Relaxed point defects in RuSi2 (Cmce)

Each is one defect in a periodic cell, named by the atoms that it adds and removes. Nearby atoms may have rearranged, and its site needn't be the most stable one. Unless it was free, the lattice is the bulk crystal's, which may come from another functional.

Tc in place of one Ru atom (Ru47Si96Tc, charge -1), relaxed in r2SCAN:
144
Lattice="-10.1367 0 -8.1725 10.1367 0 -8.1725 5.0684 -12.1064 0" pbc="T T T"
Si 1.293 -2.236 -15.882
Ru 5.052 -10.581 -14.844
Si 3.777 -8.485 -14.509
Si 1.281 -4.441 -14.512
Si 1.285 -8.483 -14.094
Si 3.78 -4.447 -14.096
Si -1.286 -0.414 -14.092
Si 1.289 -0.415 -14.097
Ru 5.067 -6.552 -13.751
Ru -0.012 -2.52 -13.744
Si 3.769 -10.309 -12.719
Si 6.357 -10.313 -12.717
Si -1.298 -6.276 -12.717
Si 1.291 -6.271 -12.719
Si 3.773 -2.229 -12.726
Ru 2.889 -8.066 -12.259
Ru 7.242 -8.071 -12.258
Ru -2.18 -4.038 -12.258
Ru 2.174 -4.032 -12.259
Ru -2.895 -0.001 -12.257
Ru 7.962 -12.103 -12.249
Si -1.294 -9.876 -11.794
Si 1.293 -9.867 -11.799
Si 8.842 -9.866 -11.8
Si 3.772 -5.829 -11.802
Si 6.36 -5.833 -11.8
Si -1.299 -1.797 -11.798
Si 1.291 -1.792 -11.804
Ru 5.062 -9.589 -10.762
Ru -0.002 -5.552 -10.766
Ru -5.063 -1.527 -10.774
Ru 5.067 -1.519 -10.763
Si 3.776 -11.693 -10.423
Si 6.351 -11.692 -10.423
Si -1.289 -7.659 -10.421
Si 1.283 -7.655 -10.424
Si 8.846 -7.66 -10.423
Si -3.785 -3.624 -10.423
Si 3.78 -3.62 -10.426
Si 6.352 -3.622 -10.424
Si -1.294 -11.704 -10
Si 1.278 -11.694 -10.009
Si 8.85 -11.693 -10.006
Si 11.425 -11.692 -10.009
Si -3.786 -7.664 -10.006
Si 3.778 -7.657 -10.008
Si 6.353 -7.658 -10.01
Si -1.29 -3.623 -10.008
Si 1.285 -3.618 -10.011
Si 8.846 -3.623 -10.008
Ru 0.005 -9.585 -9.671
Ru 10.136 -9.591 -9.663
Ru -5.071 -5.559 -9.665
Ru 5.066 -5.556 -9.666
Ru -0.003 -1.52 -9.665
Si -3.776 -9.868 -8.635
Si 3.768 -9.866 -8.631
Si 6.357 -9.866 -8.631
Si -1.296 -5.829 -8.634
Si 1.291 -5.828 -8.633
Si 8.84 -5.83 -8.632
Si 11.427 -5.831 -8.632
Si -6.374 -1.79 -8.634
Si -3.787 -1.795 -8.631
Si 3.774 -1.794 -8.633
Si 6.363 -1.796 -8.631
Ru 2.888 -12.105 -8.172
Ru -2.177 -8.057 -8.172
Ru 2.175 -8.067 -8.172
Ru 7.958 -8.071 -8.172
Ru 12.307 -8.07 -8.173
Ru -7.247 -4.048 -8.172
Ru -2.894 -4.035 -8.174
Ru 2.891 -4.033 -8.173
Ru 7.239 -4.039 -8.172
Tc -7.971 0.001 -8.174
Ru 2.172 0 -8.173
Ru 7.958 0 -8.172
Si -1.305 -10.316 -7.714
Si 1.283 -10.308 -7.714
Si 8.842 -10.312 -7.714
Si 11.431 -10.311 -7.713
Si -6.364 -6.279 -7.712
Si -3.778 -6.274 -7.712
Si 3.772 -6.274 -7.714
Si 6.359 -6.277 -7.713
Si -1.3 -2.238 -7.715
Si 1.289 -2.239 -7.714
Si 8.845 -2.243 -7.714
Ru 5.064 -10.584 -6.68
Ru -0.002 -6.545 -6.681
Ru 10.132 -6.549 -6.679
Ru -5.065 -2.519 -6.674
Ru 5.067 -2.515 -6.682
Si -3.786 -8.484 -6.34
Si 3.778 -8.483 -6.336
Si 6.352 -8.484 -6.335
Si -1.291 -4.448 -6.337
Si 1.284 -4.445 -6.337
Si 8.845 -4.449 -6.335
Si -6.364 -0.402 -6.345
Si -3.792 -0.409 -6.337
Si 3.781 -0.415 -6.338
Si 6.355 -0.412 -6.337
Si -1.287 -8.487 -5.927
Si 1.285 -8.481 -5.923
Si 8.849 -8.486 -5.92
Si -3.785 -4.449 -5.923
Si 3.78 -4.446 -5.921
Si 6.353 -4.449 -5.921
Si -1.292 -0.412 -5.922
Si 1.284 -0.412 -5.923
Ru 0.009 -10.577 -5.572
Ru 10.138 -10.587 -5.582
Ru 5.067 -6.55 -5.581
Ru -0.003 -2.516 -5.583
Si 3.769 -10.308 -4.548
Si 6.358 -10.314 -4.54
Si -1.296 -6.277 -4.548
Si 1.291 -6.272 -4.545
Si -3.775 -2.238 -4.546
Si 3.773 -2.239 -4.547
Si 6.361 -2.24 -4.547
Ru 2.173 -12.104 -4.086
Ru 2.888 -8.067 -4.088
Ru 7.242 -8.073 -4.085
Ru -2.179 -4.039 -4.088
Ru 2.173 -4.033 -4.085
Ru 2.894 -0.002 -4.098
Si 1.293 -9.865 -3.624
Si 3.771 -5.829 -3.626
Si 6.36 -5.834 -3.623
Si -1.299 -1.796 -3.628
Si 1.288 -1.792 -3.627
Ru 5.053 -9.586 -2.601
Ru -0.006 -5.557 -2.593
Si 3.781 -11.692 -2.253
Si 1.283 -7.657 -2.251
Si 6.356 -11.69 -2.25
Si 3.78 -3.618 -2.245
Si 3.778 -7.659 -1.835
Si 1.282 -3.621 -1.834
Ru -0.017 -1.526 -1.501
Si 3.776 -9.865 -0.46

Al in place of one Si atom (AlRu48Si95, charge -1), relaxed in r2SCAN:
144
Lattice="-10.1367 0 -8.1725 10.1367 0 -8.1725 5.0684 -12.1064 0" pbc="T T T"
Si 1.295 -2.239 -15.883
Ru 5.071 -10.587 -14.848
Si 3.78 -8.489 -14.506
Si 1.287 -4.449 -14.509
Si 1.288 -8.483 -14.096
Si 3.783 -4.451 -14.093
Si -1.279 -0.415 -14.088
Si 1.302 -0.412 -14.091
Ru 5.069 -6.554 -13.752
Ru 0.004 -2.519 -13.755
Si 3.778 -10.308 -12.708
Si 6.366 -10.318 -12.699
Si -1.295 -6.282 -12.723
Si 1.291 -6.275 -12.72
Si 3.78 -2.249 -12.724
Ru 2.883 -8.064 -12.267
Ru 7.245 -8.069 -12.258
Ru -2.18 -4.049 -12.263
Ru 2.175 -4.038 -12.257
Ru -2.891 -0.004 -12.257
Ru 2.933 -0.018 -12.301
Si -1.291 -9.87 -11.8
Si 1.299 -9.869 -11.799
Si 8.837 -9.887 -11.801
Si 3.772 -5.831 -11.798
Si 6.363 -5.833 -11.794
Si -1.292 -1.805 -11.792
Si 1.301 -1.798 -11.799
Ru 5.035 -9.545 -10.763
Ru -0.007 -5.566 -10.768
Ru -5.066 -1.524 -10.763
Ru 5.077 -1.525 -10.766
Si 3.788 -11.699 -10.418
Al 6.349 -11.698 -10.448
Si -1.288 -7.664 -10.423
Si 1.285 -7.659 -10.425
Si 8.848 -7.665 -10.424
Si -3.782 -3.629 -10.424
Si 3.779 -3.618 -10.421
Si 6.356 -3.622 -10.423
Si -1.281 -11.696 -10.007
Si 1.294 -11.696 -10.008
Si 8.848 -11.704 -10.009
Si 11.421 -11.694 -10.008
Si -3.78 -7.663 -10.008
Si 6.352 -7.658 -10.004
Si 3.772 -7.644 -10.006
Si -1.295 -3.637 -10.01
Si 1.277 -3.626 -10.007
Si 8.851 -3.626 -10.006
Ru 0.004 -9.594 -9.666
Ru 10.143 -9.591 -9.669
Ru -5.068 -5.562 -9.666
Ru 5.068 -5.55 -9.664
Ru -0.038 -1.568 -9.653
Si -3.774 -9.87 -8.628
Si 3.776 -9.864 -8.639
Si 6.364 -9.877 -8.644
Si -1.295 -5.835 -8.632
Si 1.291 -5.828 -8.633
Si 8.844 -5.834 -8.635
Si 11.431 -5.833 -8.633
Si -6.358 -1.799 -8.631
Si -3.77 -1.802 -8.632
Si 3.776 -1.794 -8.627
Si 6.363 -1.796 -8.631
Ru -2.175 -8.076 -8.171
Ru 2.172 -8.066 -8.171
Ru 7.964 -8.068 -8.171
Ru 12.314 -8.072 -8.175
Ru -7.242 -4.038 -8.172
Ru -2.899 -4.047 -8.17
Ru 2.894 -4.036 -8.171
Ru 7.246 -4.037 -8.174
Ru -7.959 -0.003 -8.179
Ru -2.179 -0.006 -8.167
Ru 7.963 0 -8.17
Ru 2.201 -0.002 -8.137
Si -1.287 -10.314 -7.714
Si 1.302 -10.31 -7.713
Si 8.847 -10.311 -7.714
Si 11.429 -10.311 -7.713
Si -6.361 -6.28 -7.712
Si -3.776 -6.283 -7.71
Si 3.774 -6.276 -7.715
Si 6.362 -6.277 -7.715
Si -1.299 -2.252 -7.703
Si 1.289 -2.231 -7.72
Si 8.844 -2.241 -7.711
Ru 5.066 -10.588 -6.676
Ru 0 -6.547 -6.679
Ru 10.137 -6.55 -6.683
Ru -5.063 -2.523 -6.683
Ru 5.076 -2.519 -6.676
Si -3.781 -8.491 -6.33
Si 3.781 -8.488 -6.34
Si 6.355 -8.489 -6.344
Si -1.288 -4.451 -6.334
Si 8.85 -4.451 -6.337
Si 1.287 -4.44 -6.34
Si -6.342 -0.417 -6.35
Si -3.778 -0.415 -6.337
Si 3.789 -0.416 -6.328
Si 6.358 -0.412 -6.334
Si -1.282 -8.486 -5.918
Si 1.289 -8.483 -5.923
Si 8.853 -8.488 -5.924
Si -3.78 -4.455 -5.919
Si 6.357 -4.454 -5.925
Si 3.784 -4.45 -5.923
Si -1.284 -0.416 -5.92
Si 1.288 -0.419 -5.917
Ru 0.015 -10.584 -5.588
Ru 10.143 -10.585 -5.578
Ru 5.07 -6.555 -5.582
Ru -0.002 -2.518 -5.573
Si 3.774 -10.311 -4.547
Si 6.362 -10.315 -4.546
Si -1.294 -6.277 -4.545
Si 1.295 -6.274 -4.547
Si -3.772 -2.243 -4.547
Si 3.779 -2.24 -4.546
Si 6.369 -2.243 -4.544
Ru 2.895 -8.07 -4.087
Ru 7.243 -8.077 -4.087
Ru -2.174 -4.038 -4.085
Ru 2.178 -4.036 -4.085
Ru -2.889 -0.002 -4.084
Ru 2.897 -0.003 -4.08
Si 1.295 -9.867 -3.628
Si 3.776 -5.834 -3.629
Si 6.362 -5.839 -3.628
Si -1.294 -1.798 -3.624
Si 1.296 -1.797 -3.626
Ru 5.067 -9.594 -2.591
Ru 0.001 -5.556 -2.592
Si 6.356 -11.695 -2.25
Si 1.286 -7.659 -2.253
Si 3.783 -3.626 -2.25
Si 3.781 -11.695 -2.249
Si 3.782 -7.662 -1.836
Si 1.288 -3.624 -1.835
Ru 0.001 -1.523 -1.492
Si 3.777 -9.869 -0.456

One Ru vacancy (Ru23Si48), relaxed in r2SCAN:
71
Lattice="-10.1367 0 0 15.2051 -4.0355 8.1725 15.2051 4.0355 16.345" pbc="T T T"
Ru -2.162 0 0
Si -6.4 -0.429 1.752
Si -3.764 -0.417 1.853
Si 1.333 -0.396 2.104
Si -1.273 -0.4 2.25
Ru -2.9 -0.005 4.101
Ru 2.877 0 4.067
Si -1.291 -1.798 4.527
Si 1.281 -1.783 4.503
Ru 5.042 -1.528 5.586
Si -1.297 0.398 5.922
Si 1.28 0.406 5.907
Si 3.774 0.402 6.322
Si 6.343 0.37 6.358
Ru 10.137 -1.534 6.681
Si 6.413 -1.942 7.736
Si 3.803 -1.791 7.724
Ru 7.968 -0.064 8.178
Ru 2.17 0.019 8.163
Si 8.948 -2.249 8.646
Si 11.485 -2.235 8.627
Si 3.758 1.82 8.623
Si 6.36 1.775 8.621
Ru 5.049 -2.487 9.686
Ru -0.003 1.528 9.673
Si 3.776 -0.396 10.004
Si 6.346 -0.417 10.013
Si 8.846 -0.395 10.44
Si 11.419 -0.409 10.422
Ru 10.137 -2.518 10.76
Ru 5.06 1.535 10.752
Si 13.901 -2.244 11.81
Si 16.482 -2.243 11.794
Si 8.831 1.809 11.814
Si 11.427 1.81 11.802
Ru 7.236 0 12.259
Ru 13.012 0 12.259
Si 8.831 -1.809 12.703
Si 11.427 -1.81 12.715
Si 3.765 2.244 12.707
Si 6.345 2.243 12.724
Ru 15.197 -1.535 13.765
Ru 10.137 2.518 13.757
Si 8.846 0.395 14.077
Si 11.419 0.409 14.095
Si 13.912 0.396 14.513
Si 16.482 0.417 14.504
Ru 20.27 -1.528 14.845
Ru 15.186 2.487 14.832
Si 13.895 -1.82 15.895
Si 16.497 -1.775 15.897
Si 8.948 2.249 15.871
Si 11.485 2.235 15.89
Ru 18.105 0.064 16.34
Ru 12.306 -0.019 16.354
Si 13.94 1.791 16.793
Si 16.549 1.942 16.781
Ru 10.137 1.534 17.836
Si 13.911 -0.402 18.196
Si 16.48 -0.37 18.16
Si 18.976 -0.398 18.595
Si 21.553 -0.406 18.61
Ru 15.179 1.528 18.932
Si 18.982 1.798 19.991
Si 21.554 1.783 20.014
Ru 17.373 0.005 20.416
Ru 23.151 0 20.45
Si 19.001 0.4 22.268
Si 21.606 0.396 22.414
Si 26.646 0.417 22.665
Si 24.01 0.429 22.765

One interstitial He atom (HeRu8Si16), relaxed in r2SCAN with the lattice free:
25
Lattice="5.0797 4.0554 -0.0001 -5.0797 4.0554 -0.0001 0 8.1106 8.2047" pbc="T T T"
Si -1.316 5.895 0.409
Si 1.313 5.895 0.409
Ru -0.001 1.527 1.455
Si -1.305 3.635 1.82
Si 1.302 3.635 1.82
Si -1.286 7.705 2.198
Si 1.283 7.705 2.198
Ru -0.001 5.59 2.543
Si -1.296 9.918 3.593
Si 1.293 9.918 3.593
Ru -2.886 8.11 4.045
Ru 2.883 8.11 4.045
Si -1.296 6.302 4.497
Si 1.293 6.302 4.497
Ru -0.001 10.629 5.547
Si -1.286 8.515 5.892
Si 1.283 8.515 5.892
Si -1.305 12.584 6.27
Si 1.302 12.584 6.27
Ru -0.001 6.582 6.635
Si -1.316 10.325 7.68
Si 1.313 10.325 7.68
Ru -2.887 12.165 8.147
He -0.001 12.165 8.147
Ru 2.884 12.165 8.147

One interstitial H atom (HRu24Si48), relaxed in r2SCAN with the lattice free:
73
Lattice="10.1516 0.001 0.0006 -15.2265 4.0265 8.1714 -15.2268 -4.059 16.3583" pbc="T T T"
Si 3.811 -0.403 1.826
Si 6.393 -0.402 1.825
Si 1.322 -0.403 2.246
Si -1.271 -0.405 2.263
Ru -2.869 0.004 4.077
Ru 2.916 0.003 4.075
Ru 0.028 2.511 5.574
Si -1.263 0.408 5.913
Si 1.311 0.405 5.911
Si -6.345 0.405 6.324
Si -3.761 0.407 6.325
Ru 0.022 -1.53 6.661
Ru -5.052 2.541 6.685
Si -6.35 -1.808 7.708
Si -3.756 -1.804 7.71
Si -11.422 2.235 7.704
Si -8.827 2.234 7.705
H -5.338 3.832 7.965
Ru -7.95 -0.01 8.158
Ru -2.158 -0.004 8.158
Si -6.369 1.756 8.628
Si -3.736 1.78 8.624
Ru -10.124 1.527 9.657
Si -6.343 -0.426 10.004
Si -3.761 -0.42 10.002
Si -11.416 -0.413 10.408
Si -8.841 -0.415 10.408
Ru -10.129 -2.518 10.746
Ru -15.206 1.526 10.732
Si -6.352 -2.243 11.79
Si -3.753 -2.243 11.795
Si -11.423 1.792 11.797
Si -8.83 1.792 11.798
Ru -13.019 -0.009 12.248
Ru -7.237 -0.009 12.248
Si -11.423 -1.809 12.7
Si -8.832 -1.808 12.698
Si -16.502 2.225 12.701
Si -13.906 2.226 12.698
Ru -5.054 -1.548 13.756
Ru -10.128 2.503 13.751
Si -11.415 0.394 14.087
Si -8.84 0.396 14.088
Si -16.494 0.4 14.493
Si -13.914 0.397 14.494
Ru -10.124 -1.546 14.841
Si -16.505 -1.787 15.883
Si -13.899 -1.803 15.885
Ru -13.027 -4.052 16.343
Ru -7.185 -4.054 16.342
Ru -18.099 -0.015 16.336
Ru -12.309 -0.018 16.335
Si -11.424 -2.255 16.793
Si -8.827 -2.255 16.791
Si -16.5 1.784 16.788
Si -13.909 1.781 16.787
Ru -15.202 -2.532 17.838
Ru -20.279 1.509 17.835
Si -16.494 -0.423 18.176
Si -13.914 -0.425 18.173
Si -21.567 -0.427 18.581
Si -18.99 -0.424 18.584
Ru -20.275 -2.527 18.925
Si -16.501 -2.254 19.981
Si -13.906 -2.256 19.977
Ru -23.174 -0.021 20.418
Ru -17.387 -0.02 20.424
Si -21.58 -1.819 20.873
Si -18.98 -1.818 20.877
Si -21.585 0.401 22.22
Si -18.972 0.398 22.246
Si -26.641 0.385 22.672
Si -24.062 0.385 22.672

One interstitial Li atom (LiRu24Si48), relaxed in r2SCAN with the lattice free:
73
Lattice="10.1838 -0.0006 0.0313 -15.2505 4.0395 8.1424 -15.2246 -4.0455 16.3358" pbc="T T T"
Si 3.803 -0.415 1.853
Si 6.412 -0.404 1.868
Si -1.278 -0.405 2.237
Si 1.303 -0.407 2.243
Ru -2.874 0.007 4.088
Ru 2.906 -0.005 4.095
Si -6.414 2.233 4.509
Ru 0.031 2.505 5.613
Si -1.244 0.36 5.936
Si 1.321 0.397 5.944
Li -2.521 2.458 6.118
Si -6.367 0.398 6.315
Si -3.796 0.361 6.329
Ru -5.075 2.504 6.642
Ru 0.032 -1.54 6.689
Si -6.365 -1.805 7.715
Si -3.764 -1.805 7.725
Si -8.815 2.233 7.712
Si -11.341 2.233 7.832
Ru -7.955 -0.002 8.164
Ru -2.155 -0.001 8.182
Si -6.351 1.8 8.615
Si -3.764 1.798 8.615
Ru -10.111 1.513 9.699
Si -6.345 -0.407 10.008
Si -3.76 -0.407 10.019
Si -11.437 -0.412 10.405
Si -8.84 -0.424 10.425
Ru -10.149 -2.518 10.749
Ru -15.236 1.531 10.722
Si -6.356 -2.239 11.81
Si -3.759 -2.234 11.808
Si -11.436 1.793 11.806
Si -8.822 1.801 11.815
Ru -13.044 -0.005 12.239
Ru -7.233 -0.002 12.264
Si -11.446 -1.797 12.687
Si -8.839 -1.803 12.702
Si -16.525 2.233 12.678
Si -13.933 2.231 12.684
Ru -5.051 -1.527 13.766
Ru -10.141 2.501 13.753
Si -11.431 0.404 14.083
Si -8.838 0.407 14.096
Si -11.391 -3.58 14.49
Si -16.519 0.407 14.483
Si -13.933 0.404 14.488
Ru -10.128 -1.523 14.834
Si -16.521 -1.802 15.875
Si -13.923 -1.799 15.885
Ru -18.121 -0.001 16.319
Ru -12.326 -0.001 16.33
Ru -7.221 -4.043 16.351
Si -11.439 -2.238 16.777
Si -8.831 -2.245 16.784
Si -16.519 1.797 16.784
Si -13.92 1.798 16.787
Ru -15.214 -2.514 17.833
Ru -20.312 1.527 17.816
Si -16.513 -0.41 18.168
Si -13.927 -0.411 18.179
Si -21.619 -0.403 18.544
Si -19.024 -0.4 18.55
Ru -10.159 -2.528 18.886
Si -16.505 -2.239 19.974
Si -13.919 -2.246 19.976
Ru -23.206 -0.004 20.4
Ru -17.42 0 20.424
Si -19.112 -1.807 20.718
Si -21.595 0.401 22.238
Si -19.041 0.459 22.252
Si -24.083 0.402 22.653
Ru -28.27 -0.011 24.457

One interstitial B atom (BRu24Si48), relaxed in r2SCAN with the lattice free:
73
Lattice="-10.1801 0.0034 0.034 -15.2412 -4.0297 -8.1351 15.2163 -4.0617 16.332" pbc="T T T"
Si -21.623 -4.427 -6.281
Si -19.048 -4.429 -6.28
Si -16.536 -4.469 -5.906
Si -13.942 -4.458 -5.917
Ru -18.131 -4.1 -4.067
Ru -12.353 -4.046 -4.067
Si -11.512 -1.798 -3.608
Si -8.976 -1.766 -3.531
B -7.127 -2.096 -3.077
Ru -15.236 -1.491 -2.551
Si -13.97 -3.63 -2.222
Si -16.58 -3.725 -2.116
Si -11.483 -3.631 -1.801
Si -8.884 -3.606 -1.816
Ru -10.245 -1.515 -1.457
Ru -15.25 -5.576 -1.449
Si -6.421 -1.79 -0.463
Si -11.478 -5.834 -0.42
Si -8.893 -5.84 -0.419
Si -3.808 -1.792 -0.443
Ru -13.092 -4.039 0.039
Ru -7.293 -4.046 0.045
Si -11.505 -2.245 0.489
Si -8.904 -2.242 0.468
Ru -5.101 -2.502 1.512
Si -11.482 -4.454 1.877
Si -8.899 -4.459 1.871
Si -6.381 -4.442 2.278
Si -3.806 -4.438 2.256
Ru -5.082 -6.549 2.596
Ru -0.001 -2.525 2.58
Si -11.492 -6.281 3.667
Si -8.888 -6.279 3.67
Si -6.396 -2.244 3.652
Si -3.811 -2.241 3.655
Ru -2.204 -4.053 4.094
Ru -8.002 -4.043 4.113
Si -6.406 -5.846 4.544
Si -1.31 -1.819 4.519
Si 1.292 -1.813 4.531
Si -3.805 -5.84 4.558
Ru -10.202 -5.565 5.621
Ru -5.129 -1.535 5.623
Si -3.821 -3.631 5.937
Si -6.401 -3.634 5.953
Si -1.314 -3.635 6.342
Si 1.279 -3.64 6.326
Ru -5.11 -5.57 6.703
Si -1.331 -5.844 7.717
Si 1.287 -5.835 7.705
Ru -2.224 -8.086 8.193
Ru -2.93 -4.045 8.188
Ru 2.882 -4.045 8.168
Si -1.326 -2.235 8.636
Si 1.28 -2.247 8.638
Si -6.415 -6.281 8.663
Si -3.821 -6.287 8.664
Ru -0.006 -6.57 9.642
Ru 5.057 -2.53 9.671
Si 1.273 -4.45 10.004
Si -1.333 -4.399 9.994
Si 3.766 -4.455 10.429
Si 6.352 -4.469 10.418
Ru 5.052 -6.542 10.783
Si -1.186 -6.252 11.597
Si 1.302 -6.297 11.828
Ru 2.146 -4.044 12.262
Ru 7.959 -4.032 12.25
Si 3.726 -3.634 14.109
Si 6.301 -3.624 14.1
Si 8.838 -3.614 14.515
Si 11.424 -3.638 14.493
Ru 7.216 -4.055 16.33

One interstitial C atom (CRu24Si48), relaxed in r2SCAN with the lattice free:
73
Lattice="-10.1617 -0.027 0.0138 -15.2421 -4.0889 -8.1465 15.2095 -4.0619 16.3402" pbc="T T T"
Si -21.602 -4.494 -6.291
Si -19.048 -4.527 -6.275
Si -16.567 -4.519 -5.878
Si -13.958 -4.509 -5.9
Si -13.847 -2.268 -4.482
Ru -12.344 -4.096 -4.063
Ru -18.241 -4.328 -4.048
Si -11.421 -1.833 -3.611
Si -8.73 -1.845 -3.512
C -17.154 -2.534 -3.254
Ru -5.071 -1.446 -2.563
Si -16.67 -3.895 -2.15
Si -13.991 -3.663 -2.231
Si -8.991 -3.757 -1.781
Si -11.495 -3.68 -1.812
Ru -15.24 -5.636 -1.475
Ru -10.166 -1.567 -1.483
Si -11.504 -5.918 -0.423
Si -8.91 -5.918 -0.407
Si -6.385 -1.808 -0.417
Si -3.797 -1.803 -0.432
Ru -13.078 -4.087 0.022
Ru -7.3 -4.077 0.033
Si -11.473 -2.276 0.479
Si -8.878 -2.263 0.471
Ru -5.108 -2.554 1.514
Si -11.472 -4.512 1.862
Si -8.906 -4.513 1.86
Si -6.386 -4.484 2.272
Si -3.806 -4.488 2.253
Ru -5.078 -6.578 2.589
Ru -0.005 -2.547 2.583
Si -8.904 -6.315 3.641
Si -6.413 -2.283 3.636
Si -3.84 -2.347 3.641
Si -11.482 -6.367 3.661
Ru -8.006 -4.082 4.1
Ru -2.205 -4.119 4.104
Si -1.334 -1.884 4.514
Si 1.288 -1.817 4.534
Si -3.8 -5.9 4.57
Si -6.379 -5.849 4.563
Ru -10.19 -5.643 5.621
Ru -5.153 -1.609 5.615
Si -3.825 -3.687 5.941
Si -6.406 -3.693 5.953
Si -1.308 -3.681 6.344
Si 1.267 -3.675 6.335
Si -6.407 -7.683 6.374
Ru -5.095 -5.617 6.718
Si -1.329 -5.909 7.732
Si 1.276 -5.889 7.728
Ru -8.015 -8.162 8.202
Ru -2.217 -8.153 8.193
Ru -2.918 -4.084 8.187
Ru 2.867 -4.08 8.186
Si 1.293 -2.254 8.63
Si -1.315 -2.242 8.612
Si -6.398 -6.351 8.669
Si -3.8 -6.344 8.675
Ru -0.027 -6.621 9.69
Ru 5.044 -2.539 9.673
Si 1.279 -4.481 10.014
Si -1.331 -4.373 9.959
Si 3.786 -4.488 10.445
Si 6.353 -4.485 10.46
Ru 5.078 -6.58 10.796
Si -1.036 -6.023 11.651
Ru 7.961 -3.907 12.225
Ru 2.164 -4.078 12.272
Si 3.768 -3.683 14.108
Si 6.34 -3.664 14.084
Si 11.43 -3.635 14.524

One interstitial Na atom (NaRu24Si48), relaxed in r2SCAN with the lattice free:
73
Lattice="10.2207 -0.0053 0.0523 -15.2907 4.0496 8.1237 -15.2441 -4.0635 16.3405" pbc="T T T"
Si 3.815 -0.418 1.868
Si 6.445 -0.396 1.907
Si -1.278 -0.4 2.243
Si 1.306 -0.404 2.252
Ru -2.853 -0.007 4.108
Ru 2.916 -0.016 4.106
Si -6.446 2.233 4.496
Ru -10.112 2.508 5.592
Si -1.191 0.291 5.947
Si 1.354 0.385 5.971
Na -2.519 2.379 6.117
Si -3.825 0.286 6.348
Si -6.385 0.391 6.308
Ru -5.133 2.504 6.635
Ru 0.065 -1.569 6.713
Si -6.378 -1.816 7.718
Si -3.759 -1.822 7.742
Si -8.803 2.234 7.714
Si -11.299 2.242 7.888
Ru -7.963 -0.008 8.177
Ru -2.133 -0.007 8.206
Si -6.357 1.804 8.625
Si -3.769 1.801 8.617
Ru -10.105 1.501 9.723
Si -6.345 -0.411 10.015
Si -3.75 -0.407 10.029
Si -11.45 -0.417 10.406
Si -8.843 -0.437 10.44
Ru -15.269 1.535 10.707
Ru -10.16 -2.527 10.752
Si -6.355 -2.249 11.823
Si -3.758 -2.232 11.814
Si -11.452 1.791 11.808
Si -8.818 1.804 11.833
Ru -13.067 -0.009 12.231
Ru -7.23 -0.012 12.274
Si -11.464 -1.798 12.682
Si -8.843 -1.815 12.709
Si -16.553 2.22 12.662
Si -13.955 2.223 12.673
Ru -5.047 -1.537 13.784
Ru -10.166 2.48 13.757
Si -11.448 0.394 14.085
Si -8.841 0.399 14.102
Si -11.382 -3.564 14.487
Si -16.547 0.401 14.477
Si -13.952 0.392 14.485
Ru -10.129 -1.524 14.838
Si -16.55 -1.811 15.878
Si -13.948 -1.805 15.893
Ru -13.035 -4.043 16.347
Ru -18.154 -0.005 16.309
Ru -12.344 -0.005 16.334
Ru -7.213 -4.057 16.383
Si -8.838 -2.26 16.794
Si -11.454 -2.243 16.778
Si -16.537 1.792 16.785
Si -13.936 1.792 16.799
Ru -15.238 -2.521 17.843
Ru -20.358 1.531 17.799
Si -16.539 -0.412 18.165
Si -13.946 -0.42 18.191
Si -21.674 -0.4 18.526
Si -19.069 -0.391 18.528
Ru -10.194 -2.544 18.863
Si -13.926 -2.262 19.991
Si -16.512 -2.241 19.996
Ru -23.246 -0.007 20.388
Ru -17.462 0.038 20.389
Si -19.18 -1.816 20.622
Si -21.635 0.394 22.237
Si -19.087 0.477 22.251
Si -24.117 0.401 22.655

One interstitial O atom (ORu24Si48), relaxed in r2SCAN with the lattice free:
73
Lattice="-10.1724 0.0352 0.0333 -15.2177 -4.0123 -8.1575 15.2188 -4.0747 16.3435" pbc="T T T"
Si -21.578 -4.419 -6.307
Si -18.994 -4.4 -6.315
Si -16.466 -4.486 -5.916
Si -13.891 -4.47 -5.932
Si -13.946 -2.258 -4.567
Si -16.752 -2.109 -4.245
Ru -12.318 -4.04 -4.078
Ru -18.129 -4.005 -4.048
Si -11.492 -1.791 -3.63
Ru -15.224 -1.512 -2.585
Si -16.517 -3.63 -2.195
Si -13.935 -3.608 -2.242
Si -11.442 -3.628 -1.828
Si -8.867 -3.624 -1.832
Ru -15.222 -5.546 -1.481
Ru -10.174 -1.52 -1.486
Si -11.452 -5.824 -0.458
Si -6.352 -1.794 -0.458
Si -3.767 -1.818 -0.456
Si -8.862 -5.834 -0.446
Ru -13.055 -4.03 0.016
Ru -7.255 -4.032 0.004
Ru -7.939 -0.007 0.001
Ru -2.177 -0.027 -0.018
Si -11.462 -2.23 0.477
Si -8.858 -2.231 0.466
Ru -5.068 -2.512 1.502
Si -8.871 -4.44 1.847
Si -11.462 -4.432 1.86
Si -3.782 -4.451 2.237
Si -6.364 -4.436 2.262
Ru -5.076 -6.569 2.584
Ru -10.161 -2.52 2.615
Si -6.374 -2.224 3.642
Si -3.787 -2.241 3.638
Si -11.488 -6.258 3.653
Si -8.924 -6.217 3.658
Ru -7.977 -4.007 4.102
Ru -2.194 -4.047 4.081
Si -1.3 -1.81 4.531
Si 1.298 -1.817 4.533
Si -3.777 -5.851 4.551
Si -6.362 -5.793 4.588
Ru -10.197 -5.525 5.606
Ru -5.09 -1.515 5.6
Si -3.793 -3.614 5.93
Si -6.371 -3.619 5.95
Si -1.3 -3.635 6.339
Si 1.288 -3.645 6.32
Ru -5.049 -5.552 6.7
Si -1.273 -5.859 7.683
Si 1.322 -5.867 7.701
Ru 2.893 -4.051 8.154
Ru -2.909 -4.021 8.2
Si -6.37 -6.268 8.643
Si 1.286 -2.257 8.639
Si -1.305 -2.201 8.603
Si -3.758 -6.274 8.666
Ru 0.132 -6.689 9.578
Ru 5.034 -2.521 9.662
Si 1.245 -4.495 9.983
Si -1.558 -4.158 10.125
Si 3.73 -4.47 10.412
Si 6.258 -4.451 10.445
O -1.442 -5.82 10.459
Ru 5.061 -6.581 10.763
Ru 2.148 -4.055 12.258
Ru 7.849 -3.924 12.362
Si 6.283 -5.836 12.734
Si 3.751 -3.646 14.105
Si 6.312 -3.616 14.152
Si 11.435 -3.668 14.498
Si 8.864 -3.643 14.531
